Relaxed structures from a DFT study of Ag on Cu's site at the 1/2⟨110⟩ 60° dislocation in Cu (Fm-3m)

They can include metastable forms and reference structures, such as a clean host or a free molecule. Learned potentials proposed many of the starting structures, and made any amorphous part.

The defect in the dipole's cell (AgCu629), relaxed in PBEsol with the first 423 atoms held:
630
Lattice="38.3183 0 -0.6299 1.134 24.7042 0.6525 0 0 7.559" pbc="T T T"
Cu 37.302 9.267 -0.253
Cu 19.851 2.97 -0.183
Cu 34.447 11.239 -0.177
Cu 31.819 0.883 -0.057
Cu 24.316 2.868 -0.147
Cu 28.772 2.868 -0.083
Cu 25.798 4.902 -0.086
Cu 21.376 4.965 -0.121
Cu 16.905 5.121 -0.135
Cu 22.924 6.986 -0.073
Cu 27.272 6.958 -0.053
Cu 31.613 7.018 -0.056
Cu 18.603 7.118 -0.092
Cu 35.933 7.139 -0.117
Cu 33.022 9.123 -0.106
Cu 36.321 1.027 0.007
Cu 33.232 2.956 -0.027
Cu 37.722 3.107 0.033
Cu 30.205 4.933 -0.049
Cu 34.618 5.036 -0.019
Cu 1.882 7.311 0.271
Cu 34.638 21.572 0.59
Cu 36.044 23.65 0.636
Cu 2.519 1.179 0.718
Cu 0.779 5.183 0.729
Cu 37.773 19.651 0.664
Cu 39.147 21.733 0.676
Cu 3.948 3.23 0.837
Cu 36.519 17.538 0.844
Cu 7.054 1.239 0.867
Cu 38.01 13.446 0.908
Cu 16.083 1.089 0.986
Cu 11.574 1.232 0.953
Cu 8.514 3.272 1.002
Cu 5.376 5.264 1.049
Cu 36.582 11.314 0.997
Cu 35.155 15.408 1.004
Cu 22.087 2.905 1.091
Cu 26.544 2.857 1.143
Cu 17.604 3.058 1.067
Cu 13.071 3.241 1.051
Cu 19.151 5.034 1.129
Cu 14.624 5.216 1.125
Cu 9.965 5.306 1.124
Cu 38.073 7.225 1.056
Cu 35.164 9.186 1.094
Cu 33.741 13.292 1.095
Cu 29.57 0.842 1.157
Cu 34.068 0.947 1.237
Cu 31.001 2.902 1.207
Cu 23.59 4.921 1.154
Cu 28.002 4.907 1.194
Cu 32.408 4.977 1.225
Cu 20.756 7.04 1.176
Cu 25.098 6.959 1.198
Cu 29.444 6.98 1.209
Cu 33.777 7.071 1.185
Cu 16.478 7.215 1.163
Cu 8.213 7.37 1.197
Cu 12.332 7.409 1.169
Cu 30.876 9.075 1.191
Cu 13.807 9.441 1.219
Cu 9.595 9.493 1.25
Cu 32.311 11.181 1.15
Cu 35.471 3.026 1.258
Cu 36.843 5.107 1.274
Cu 5.38 9.435 1.33
Cu 6.79 11.538 1.327
Cu 15.279 11.455 1.26
Cu 11.032 11.574 1.276
Cu 8.23 13.638 1.325
Cu 12.496 13.624 1.302
Cu 9.696 15.72 1.333
Cu 13.987 15.659 1.337
Cu 6.839 17.767 1.347
Cu 3.883 19.775 1.335
Cu 2.234 23.81 1.326
Cu 4.005 7.338 1.35
Cu 2.533 11.462 1.442
Cu 3.964 13.57 1.393
Cu 1.111 15.571 1.445
Cu 5.401 15.675 1.358
Cu 2.503 17.683 1.365
Cu 11.186 17.778 1.36
Cu 8.288 19.837 1.367
Cu 12.703 19.811 1.406
Cu 5.296 21.849 1.355
Cu 9.753 21.882 1.421
Cu 6.732 23.905 1.412
Cu 1.119 9.351 1.524
Cu 14.21 21.822 1.469
Cu 15.713 23.815 1.548
Cu 11.227 23.913 1.505
Cu 0.26 1.11 1.93
Cu 35.528 19.575 1.856
Cu 36.899 21.653 1.904
Cu 33.785 23.576 1.852
Cu 38.3 23.733 1.927
Cu 1.669 3.186 1.986
Cu 38.663 17.619 2.031
Cu 4.785 1.219 2.052
Cu 9.318 1.248 2.18
Cu 13.827 1.177 2.232
Cu 6.231 3.251 2.2
Cu 3.078 5.236 2.17
Cu 38.716 11.397 2.162
Cu 37.29 15.494 2.156
Cu 34.39 17.446 2.242
Cu 19.851 2.97 2.336
Cu 15.343 3.156 2.32
Cu 10.794 3.279 2.294
Cu 37.302 9.267 2.267
Cu 34.447 11.239 2.343
Cu 35.876 13.363 2.262
Cu 24.316 2.868 2.373
Cu 28.772 2.868 2.437
Cu 25.798 4.902 2.434
Cu 21.376 4.965 2.399
Cu 16.905 5.121 2.384
Cu 7.662 5.286 2.365
Cu 12.299 5.29 2.387
Cu 22.924 6.986 2.447
Cu 18.603 7.118 2.427
Cu 35.933 7.139 2.403
Cu 14.389 7.326 2.424
Cu 10.282 7.41 2.438
Cu 33.022 9.123 2.414
Cu 31.819 0.883 2.463
Cu 36.321 1.027 2.526
Cu 33.232 2.956 2.492
Cu 30.205 4.933 2.47
Cu 34.618 5.036 2.501
Cu 27.272 6.958 2.466
Cu 31.613 7.018 2.463
Cu 6.117 7.343 2.503
Cu 15.915 9.339 2.473
Cu 7.49 9.461 2.54
Cu 11.7 9.499 2.49
Cu 13.156 11.537 2.525
Cu 37.722 3.107 2.552
Cu 4.665 11.505 2.634
Cu 8.911 11.566 2.556
Cu 6.098 13.609 2.611
Cu 10.362 13.648 2.569
Cu 7.548 15.706 2.6
Cu 11.843 15.705 2.593
Cu 4.669 17.732 2.61
Cu 13.359 17.744 2.632
Cu 9.011 17.784 2.611
Cu 1.675 19.72 2.579
Cu 6.086 19.815 2.609
Cu 10.493 19.836 2.647
Cu 3.066 21.799 2.589
Cu 7.524 21.876 2.647
Cu 4.482 23.87 2.623
Cu 3.256 9.406 2.669
Cu 1.828 13.517 2.715
Cu 3.254 15.63 2.651
Cu 11.98 21.866 2.709
Cu 8.982 23.918 2.724
Cu 1.882 7.311 2.79
Cu 13.468 23.881 2.791
Cu 34.638 21.572 3.11
Cu 2.519 1.179 3.238
Cu 0.779 5.183 3.249
Cu 37.773 19.651 3.183
Cu 39.147 21.733 3.195
Cu 36.044 23.65 3.156
Cu 7.054 1.239 3.387
Cu 3.948 3.23 3.357
Cu 38.01 13.446 3.427
Cu 36.519 17.538 3.364
Cu 16.083 1.089 3.505
Cu 11.574 1.232 3.472
Cu 8.514 3.272 3.521
Cu 36.582 11.314 3.517
Cu 35.155 15.408 3.524
Cu 22.087 2.905 3.61
Cu 17.604 3.058 3.587
Cu 13.071 3.241 3.571
Cu 19.151 5.034 3.649
Cu 14.624 5.216 3.644
Cu 5.376 5.264 3.569
Cu 9.965 5.306 3.644
Cu 38.073 7.225 3.576
Cu 35.164 9.186 3.614
Cu 33.741 13.292 3.615
Cu 29.57 0.842 3.676
Cu 26.544 2.857 3.662
Cu 31.001 2.902 3.727
Cu 23.59 4.921 3.674
Cu 28.002 4.907 3.713
Cu 32.408 4.977 3.744
Cu 20.756 7.04 3.696
Cu 25.098 6.959 3.718
Cu 29.444 6.98 3.729
Cu 33.777 7.071 3.705
Cu 16.478 7.215 3.683
Cu 8.213 7.37 3.717
Cu 12.332 7.409 3.689
Cu 30.876 9.075 3.711
Cu 13.807 9.441 3.739
Cu 32.311 11.181 3.669
Cu 34.068 0.947 3.757
Cu 35.471 3.026 3.777
Cu 36.843 5.107 3.793
Cu 5.38 9.435 3.849
Cu 9.595 9.493 3.769
Cu 6.79 11.538 3.847
Cu 15.279 11.455 3.779
Cu 11.032 11.574 3.796
Cu 8.23 13.638 3.844
Cu 12.496 13.624 3.822
Cu 2.234 23.81 3.846
Cu 4.005 7.338 3.87
Cu 3.964 13.57 3.913
Cu 5.401 15.675 3.878
Cu 9.696 15.72 3.853
Cu 13.987 15.659 3.857
Cu 2.503 17.683 3.885
Cu 6.839 17.767 3.866
Cu 11.186 17.778 3.88
Cu 3.883 19.775 3.854
Cu 8.288 19.837 3.887
Cu 12.703 19.811 3.925
Cu 5.296 21.849 3.875
Cu 9.753 21.882 3.941
Cu 6.732 23.905 3.932
Cu 1.119 9.351 4.043
Cu 2.533 11.462 3.961
Cu 1.111 15.571 3.965
Cu 14.21 21.822 3.989
Cu 11.227 23.913 4.024
Cu 15.713 23.815 4.068
Cu 0.26 1.11 4.449
Cu 35.528 19.575 4.376
Cu 36.899 21.653 4.424
Cu 33.785 23.576 4.372
Cu 38.3 23.733 4.447
Cu 1.669 3.186 4.505
Cu 38.663 17.619 4.55
Cu 4.785 1.219 4.571
Cu 9.318 1.248 4.7
Cu 6.231 3.251 4.719
Cu 3.078 5.236 4.69
Cu 38.716 11.397 4.681
Cu 37.29 15.494 4.676
Cu 13.827 1.177 4.751
Cu 15.343 3.156 4.84
Cu 10.794 3.279 4.814
Cu 37.302 9.267 4.786
Cu 35.876 13.363 4.781
Cu 34.39 17.446 4.762
Cu 24.316 2.868 4.892
Cu 19.851 2.97 4.856
Cu 21.376 4.965 4.919
Cu 16.905 5.121 4.904
Cu 7.662 5.286 4.885
Cu 12.299 5.29 4.907
Cu 18.603 7.118 4.947
Cu 35.933 7.139 4.922
Cu 14.389 7.326 4.943
Cu 33.022 9.123 4.934
Cu 34.447 11.239 4.862
Cu 31.819 0.883 4.982
Cu 36.321 1.027 5.046
Cu 28.772 2.868 4.956
Cu 33.232 2.956 5.012
Cu 25.798 4.902 4.953
Cu 30.205 4.933 4.99
Cu 34.618 5.036 5.02
Cu 22.924 6.986 4.966
Cu 27.272 6.958 4.986
Cu 31.613 7.018 4.983
Cu 6.117 7.343 5.022
Cu 10.282 7.41 4.958
Cu 15.915 9.339 4.992
Cu 11.7 9.499 5.01
Cu 13.156 11.537 5.045
Cu 37.722 3.107 5.072
Cu 7.49 9.461 5.06
Cu 8.911 11.566 5.076
Cu 6.098 13.609 5.131
Cu 10.362 13.648 5.089
Cu 7.548 15.706 5.12
Cu 11.843 15.705 5.113
Cu 4.669 17.732 5.129
Cu 9.011 17.784 5.13
Cu 1.675 19.72 5.099
Cu 6.086 19.815 5.129
Cu 3.066 21.799 5.109
Cu 4.482 23.87 5.142
Cu 3.256 9.406 5.188
Cu 4.665 11.505 5.153
Cu 1.828 13.517 5.234
Cu 3.254 15.63 5.17
Cu 13.359 17.744 5.151
Cu 10.493 19.836 5.167
Cu 7.524 21.876 5.167
Cu 11.98 21.866 5.229
Cu 8.982 23.918 5.244
Cu 1.882 7.311 5.31
Cu 13.468 23.881 5.311
Cu 34.638 21.571 5.63
Cu 37.773 19.651 5.703
Cu 39.147 21.733 5.715
Cu 36.044 23.65 5.675
Cu 2.519 1.179 5.758
Cu 0.779 5.183 5.768
Cu 7.054 1.239 5.907
Cu 3.948 3.23 5.877
Cu 38.01 13.446 5.947
Cu 36.519 17.538 5.883
Cu 16.083 1.089 6.025
Cu 11.574 1.232 5.992
Cu 8.514 3.272 6.041
Cu 36.582 11.314 6.036
Cu 35.155 15.408 6.043
Cu 22.087 2.905 6.13
Cu 17.604 3.058 6.107
Cu 13.071 3.241 6.09
Cu 5.376 5.264 6.088
Cu 38.073 7.225 6.096
Cu 35.164 9.186 6.133
Cu 33.741 13.292 6.134
Cu 29.57 0.842 6.196
Cu 26.544 2.857 6.182
Cu 31.001 2.902 6.247
Cu 23.59 4.921 6.194
Cu 28.002 4.907 6.233
Cu 19.151 5.034 6.168
Cu 14.624 5.216 6.164
Cu 9.965 5.306 6.164
Cu 20.756 7.04 6.215
Cu 25.098 6.959 6.237
Cu 29.444 6.98 6.249
Cu 33.777 7.071 6.224
Cu 16.478 7.215 6.202
Cu 8.213 7.37 6.236
Cu 12.332 7.409 6.209
Cu 30.876 9.075 6.231
Cu 32.311 11.181 6.189
Cu 34.068 0.947 6.277
Cu 35.471 3.026 6.297
Cu 32.408 4.977 6.264
Cu 36.843 5.107 6.313
Cu 13.807 9.441 6.258
Cu 9.595 9.493 6.289
Cu 15.279 11.455 6.299
Cu 11.032 11.574 6.316
Cu 12.496 13.624 6.342
Cu 4.005 7.338 6.389
Cu 5.38 9.435 6.369
Cu 6.79 11.538 6.367
Cu 3.964 13.57 6.433
Cu 8.23 13.638 6.364
Cu 5.401 15.675 6.397
Cu 9.696 15.72 6.373
Cu 13.987 15.659 6.377
Cu 2.503 17.683 6.404
Cu 6.839 17.767 6.386
Cu 11.186 17.778 6.4
Cu 3.883 19.775 6.374
Cu 8.288 19.837 6.406
Cu 12.703 19.811 6.445
Cu 5.296 21.849 6.395
Cu 2.234 23.81 6.365
Cu 2.533 11.462 6.481
Cu 1.111 15.571 6.484
Cu 14.21 21.822 6.509
Cu 9.753 21.882 6.461
Cu 6.732 23.905 6.452
Cu 11.227 23.913 6.544
Cu 1.119 9.351 6.563
Cu 15.713 23.815 6.588
Cu 35.528 19.575 6.895
Cu 36.899 21.653 6.944
Cu 33.785 23.576 6.892
Cu 0.26 1.11 6.969
Cu 1.669 3.186 7.025
Cu 38.3 23.733 6.966
Cu 4.785 1.219 7.091
Cu 38.663 17.619 7.07
Cu 9.318 1.248 7.22
Cu 6.231 3.251 7.239
Cu 3.078 5.236 7.209
Cu 38.716 11.397 7.201
Cu 37.29 15.494 7.196
Cu 13.827 1.177 7.271
Cu 10.794 3.279 7.334
Cu 35.876 13.363 7.301
Cu 34.39 17.446 7.281
Cu 15.343 3.156 7.359
Cu 7.662 5.286 7.405
Cu 12.299 5.29 7.426
Cu 6.117 7.343 7.542
Cu 14.389 7.326 7.463
Cu 10.282 7.41 7.478
Cu 15.915 9.339 7.512
Cu 11.7 9.499 7.53
Cu 7.49 9.461 7.58
Cu 13.156 11.537 7.565
Cu 8.911 11.566 7.595
Cu 10.362 13.648 7.61
Cu 7.548 15.706 7.64
Cu 11.843 15.705 7.633
Cu 4.669 17.732 7.649
Cu 1.675 19.72 7.619
Cu 6.086 19.815 7.648
Cu 3.066 21.799 7.628
Cu 3.256 9.406 7.708
Cu 4.665 11.505 7.673
Cu 6.098 13.609 7.651
Cu 3.254 15.63 7.69
Cu 13.359 17.744 7.671
Cu 9.011 17.784 7.651
Cu 10.493 19.836 7.686
Cu 7.524 21.876 7.688
Cu 11.98 21.866 7.75
Cu 4.482 23.87 7.662
Cu 1.828 13.517 7.754
Cu 8.982 23.918 7.763
Cu 13.468 23.881 7.83
Cu 18.336 0.993 -0.263
Cu 27.323 0.826 -0.156
Cu 22.831 0.854 -0.23
Cu 30.177 11.137 -0.064
Cu 31.61 13.242 -0.092
Cu 24.434 9.025 -0.037
Cu 28.73 9.038 -0.048
Cu 20.151 9.134 -0.045
Cu 25.913 11.083 -0.017
Cu 21.645 11.153 -0.004
Cu 23.115 13.175 0.03
Cu 27.363 13.172 -0.009
Cu 28.783 15.282 0.003
Cu 30.167 17.399 0.032
Cu 24.58 15.196 0.076
Cu 26.044 17.318 0.147
Cu 21.791 17.382 0.168
Cu 24.033 19.536 0.21
Cu 28.649 19.457 0.195
Cu 25.535 21.485 0.269
Cu 22.471 23.561 0.325
Cu 33.241 19.516 0.432
Cu 30.08 21.493 0.375
Cu 26.996 23.502 0.388
Cu 31.523 23.529 0.524
Cu 20.584 0.914 1.008
Cu 25.076 0.827 1.06
Cu 26.583 9.017 1.221
Cu 22.288 9.065 1.22
Cu 18.027 9.229 1.212
Cu 28.046 11.102 1.224
Cu 29.484 13.206 1.217
Cu 30.897 15.309 1.208
Cu 32.274 17.403 1.166
Cu 23.778 11.1 1.253
Cu 19.519 11.245 1.255
Cu 25.245 13.148 1.279
Cu 20.993 13.261 1.294
Cu 16.75 13.467 1.3
Cu 26.688 15.235 1.304
Cu 22.464 15.286 1.329
Cu 18.233 15.479 1.344
Cu 23.918 17.354 1.417
Cu 28.088 17.372 1.358
Cu 19.747 17.494 1.404
Cu 15.514 17.685 1.382
Cu 26.356 19.443 1.432
Cu 21.701 19.514 1.434
Cu 17.15 19.688 1.428
Cu 30.939 19.483 1.525
Cu 23.23 21.52 1.512
Cu 18.7 21.659 1.49
Cu 27.802 21.476 1.565
Cu 24.733 23.513 1.611
Cu 20.217 23.632 1.572
Cu 32.364 21.517 1.748
Cu 29.256 23.507 1.706
Cu 22.832 0.855 2.29
Cu 18.337 0.992 2.257
Cu 27.322 0.824 2.364
Cu 31.609 13.243 2.428
Cu 33.021 15.344 2.382
Cu 24.434 9.025 2.483
Cu 28.73 9.038 2.472
Cu 20.152 9.136 2.474
Cu 25.915 11.082 2.503
Cu 30.177 11.138 2.455
Cu 21.647 11.161 2.514
Cu 17.398 11.349 2.517
Cu 23.118 13.193 2.546
Cu 27.368 13.167 2.513
Cu 28.792 15.277 2.523
Cu 18.872 13.361 2.557
Cu 14.625 13.56 2.56
Cu 24.575 15.24 2.575
Cu 20.351 15.371 2.598
Cu 16.114 15.58 2.601
Cu 25.999 17.334 2.628
Cu 30.176 17.398 2.552
Cu 21.841 17.394 2.652
Cu 17.645 17.599 2.651
Cu 24.026 19.477 2.689
Cu 28.657 19.462 2.714
Cu 19.405 19.6 2.692
Cu 14.92 19.762 2.68
Cu 16.449 21.751 2.742
Cu 25.52 21.472 2.789
Cu 20.96 21.569 2.758
Cu 22.468 23.568 2.843
Cu 17.963 23.725 2.821
Cu 30.083 21.495 2.895
Cu 26.991 23.497 2.907
Cu 33.24 19.516 2.952
Cu 31.525 23.529 3.043
Cu 20.584 0.913 3.529
Cu 25.076 0.827 3.58
Cu 26.583 9.017 3.741
Cu 22.288 9.066 3.738
Cu 18.027 9.229 3.731
Cu 28.046 11.102 3.746
Cu 29.484 13.206 3.74
Cu 30.897 15.309 3.731
Cu 32.275 17.404 3.689
Cu 23.779 11.103 3.77
Cu 19.519 11.244 3.775
Cu 25.244 13.153 3.789
Cu 20.993 13.26 3.813
Cu 16.75 13.466 3.818
Cu 26.687 15.239 3.81
Cu 22.462 15.284 3.851
Cu 18.233 15.478 3.86
Cu 23.921 17.346 3.869
Cu 28.087 17.373 3.855
Cu 19.747 17.492 3.904
Cu 15.514 17.685 3.904
Cu 26.359 19.443 3.948
Cu 17.15 19.687 3.949
Cu 21.704 19.513 3.95
Cu 30.938 19.482 4.046
Cu 23.226 21.529 4.016
Cu 18.7 21.658 4.012
Cu 27.805 21.476 4.083
Cu 24.733 23.515 4.13
Cu 20.217 23.631 4.093
Cu 29.258 23.507 4.225
Cu 32.363 21.517 4.268
Cu 22.831 0.855 4.809
Cu 18.336 0.993 4.776
Cu 27.324 0.826 4.884
Cu 31.61 13.242 4.948
Cu 33.021 15.343 4.902
Cu 24.434 9.026 5.002
Cu 28.731 9.037 4.992
Cu 20.151 9.134 4.994
Cu 25.913 11.084 5.022
Cu 30.178 11.137 4.975
Cu 21.645 11.154 5.033
Cu 17.397 11.347 5.036
Cu 27.363 13.173 5.032
Cu 28.783 15.283 5.044
Cu 23.115 13.179 5.064
Cu 18.867 13.355 5.076
Cu 14.625 13.56 5.08
Cu 24.579 15.207 5.077
Cu 20.338 15.359 5.116
Cu 16.115 15.581 5.121
Cu 26.043 17.316 5.108
Cu 21.791 17.374 5.135
Cu 30.167 17.399 5.072
Cu 17.652 17.598 5.17
Cu 24.039 19.547 5.167
Cu 28.65 19.458 5.234
Cu 19.409 19.593 5.211
Cu 14.919 19.762 5.2
Cu 25.538 21.487 5.31
Cu 20.964 21.563 5.279
Cu 16.449 21.751 5.262
Cu 17.963 23.725 5.341
Cu 30.081 21.493 5.415
Cu 26.998 23.502 5.428
Cu 22.47 23.562 5.365
Cu 33.239 19.515 5.472
Cu 31.524 23.529 5.563
Cu 20.585 0.912 6.049
Cu 25.076 0.828 6.1
Cu 30.895 15.309 6.249
Cu 32.272 17.403 6.207
Cu 26.583 9.018 6.261
Cu 22.288 9.064 6.258
Cu 18.026 9.227 6.251
Cu 23.778 11.099 6.291
Cu 28.045 11.104 6.264
Cu 19.516 11.239 6.295
Cu 25.242 13.15 6.312
Cu 20.985 13.245 6.333
Cu 29.483 13.206 6.258
Cu 16.749 13.466 6.339
Cu 26.675 15.245 6.337
Cu 22.441 15.24 6.37
Cu 18.232 15.478 6.382
Ag 23.919 17.379 6.422
Cu 28.076 17.373 6.386
Cu 19.755 17.489 6.433
Cu 15.516 17.685 6.422
Cu 26.343 19.428 6.469
Cu 21.707 19.498 6.469
Cu 17.151 19.687 6.468
Cu 23.232 21.517 6.543
Cu 18.701 21.657 6.53
Cu 30.936 19.482 6.566
Cu 27.801 21.471 6.604
Cu 24.733 23.515 6.65
Cu 20.217 23.63 6.612
Cu 29.257 23.506 6.745
Cu 32.362 21.517 6.787
Cu 33.021 15.343 7.421
Cu 17.397 11.347 7.556
Cu 18.868 13.357 7.597
Cu 14.626 13.56 7.6
Cu 20.341 15.362 7.64
Cu 16.116 15.581 7.641
Cu 17.652 17.598 7.69
Cu 19.409 19.593 7.73
Cu 14.919 19.762 7.719
Cu 20.964 21.564 7.795
Cu 16.449 21.751 7.781
Cu 17.963 23.725 7.861
